Relaxed structures: P4/nmm LaOBr(001) on Cmcm Sr3Sn2O7(100)

2 cells of LaOBr(001) on 1 of Sr3Sn2O7(100), with [1-10] along [001]; the film is strained by −1.2% and −2.6% in the plane and +3.2% along its normal. The learned potential PET-MAD placed the film on the substrate, for up to three pairs of terminations. DFT then relaxed up to 6 Å on each side of the interface, with the rest of the substrate held and the rest of the film rigid, and the same atoms of each slab alone.

The interface (12 Br, 12 La, 40 O, 8 Sn and 12 Sr atoms), relaxed in r2SCAN+rVV10:
84
Lattice="5.7091 0 0 0 5.7909 0 0 0 56" pbc="T T F"
O 1.438 1.78 6.919
O 4.27 4.007 6.919
Sr 4.271 1.554 7.139
Sr 1.43 4.234 7.141
O 5.701 0.005 8.663
O 2.845 5.782 8.677
Sn 1.426 1.437 8.917
Sn 4.282 4.35 8.918
O 0.005 2.9 9.227
O 2.86 2.887 9.235
O 1.421 1.052 10.937
Sr 4.281 1.466 10.948
Sr 1.431 4.325 10.946
O 4.282 4.738 10.937
O 0 2.896 12.658
O 2.854 2.896 12.658
Sn 1.427 1.442 12.953
Sn 4.282 4.349 12.953
O 0 0 13.195
O 2.854 0 13.195
Sr 4.282 1.51 14.768
Sr 1.427 4.281 14.768
O 1.427 1.758 14.98
O 4.282 4.033 14.98
O 4.282 1.137 17.152
O 1.427 4.654 17.152
Sr 1.427 1.386 17.363
Sr 4.282 4.405 17.363
O 0 2.896 18.936
O 2.854 2.896 18.936
Sn 4.282 1.453 19.178
Sn 1.427 4.338 19.178
O 0 0 19.474
O 2.854 0 19.474
Sr 1.486 1.442 21.18
O 4.223 1.82 21.199
O 1.369 3.972 21.199
Sr 4.34 4.35 21.18
O 0.169 0.202 22.948
O 3.024 5.59 22.948
Sn 4.24 1.46 23.225
Sn 1.386 4.332 23.225
O 2.594 2.667 23.419
O 5.449 3.125 23.419
Sr 1.239 1.338 25.014
Sr 4.094 4.454 25.014
O 4.351 1.149 25.237
O 1.496 4.644 25.237
Br 1.599 1.478 28.175
Br 4.454 4.349 28.176
La 4.452 1.466 29.713
La 1.597 4.362 29.713
O 0.169 0.018 30.942
O 3.024 0.018 30.942
O 0.169 2.914 30.945
O 3.024 2.914 30.945
La 1.597 1.466 32.173
La 4.451 4.361 32.173
Br 4.452 1.466 33.709
Br 1.597 4.362 33.709
Br 1.597 1.467 35.83
Br 4.452 4.362 35.83
La 4.451 1.468 37.361
La 1.596 4.363 37.361
O 0.169 0.02 38.589
O 3.022 0.019 38.588
O 0.168 2.915 38.588
O 3.024 2.916 38.589
La 1.597 1.469 39.816
La 4.452 4.364 39.816
Br 4.452 1.466 41.347
Br 1.597 4.362 41.347
Br 1.597 1.467 43.468
Br 4.452 4.362 43.468
La 4.452 1.47 44.994
La 1.598 4.365 44.994
O 0.174 0.02 46.23
O 3.029 0.022 46.227
O 0.174 2.917 46.227
O 3.029 2.916 46.23
La 1.601 1.471 47.457
La 4.456 4.367 47.457
Br 4.454 1.467 49.077
Br 1.599 4.362 49.077

The strained slab of P4/nmm LaOBr(001) alone (12 Br, 12 La and 12 O atoms), relaxed in r2SCAN+rVV10:
36
Lattice="5.7091 0 0 0 5.7909 0 0 0 34.56" pbc="T T F"
Br 1.607 1.466 6.794
Br 4.462 4.362 6.794
La 4.461 1.467 8.41
La 1.606 4.363 8.41
O 0.18 0.019 9.638
O 3.035 0.018 9.637
O 0.18 2.914 9.637
O 3.034 2.913 9.638
La 1.606 1.466 10.865
La 4.461 4.362 10.866
Br 4.461 1.465 12.402
Br 1.607 4.36 12.402
Br 1.607 1.466 14.522
Br 4.461 4.361 14.522
La 4.46 1.466 16.053
La 1.605 4.362 16.053
O 0.178 0.019 17.282
O 3.032 0.018 17.281
O 0.177 2.913 17.281
O 3.033 2.914 17.282
La 1.606 1.468 18.509
La 4.461 4.363 18.509
Br 4.461 1.465 20.04
Br 1.607 4.36 20.04
Br 1.607 1.466 22.161
Br 4.461 4.361 22.161
La 4.462 1.468 23.687
La 1.607 4.364 23.687
O 0.184 0.019 24.922
O 3.038 0.021 24.92
O 0.184 2.916 24.92
O 3.038 2.914 24.922
La 1.61 1.47 26.15
La 4.465 4.365 26.15
Br 4.463 1.466 27.77
Br 1.609 4.361 27.77
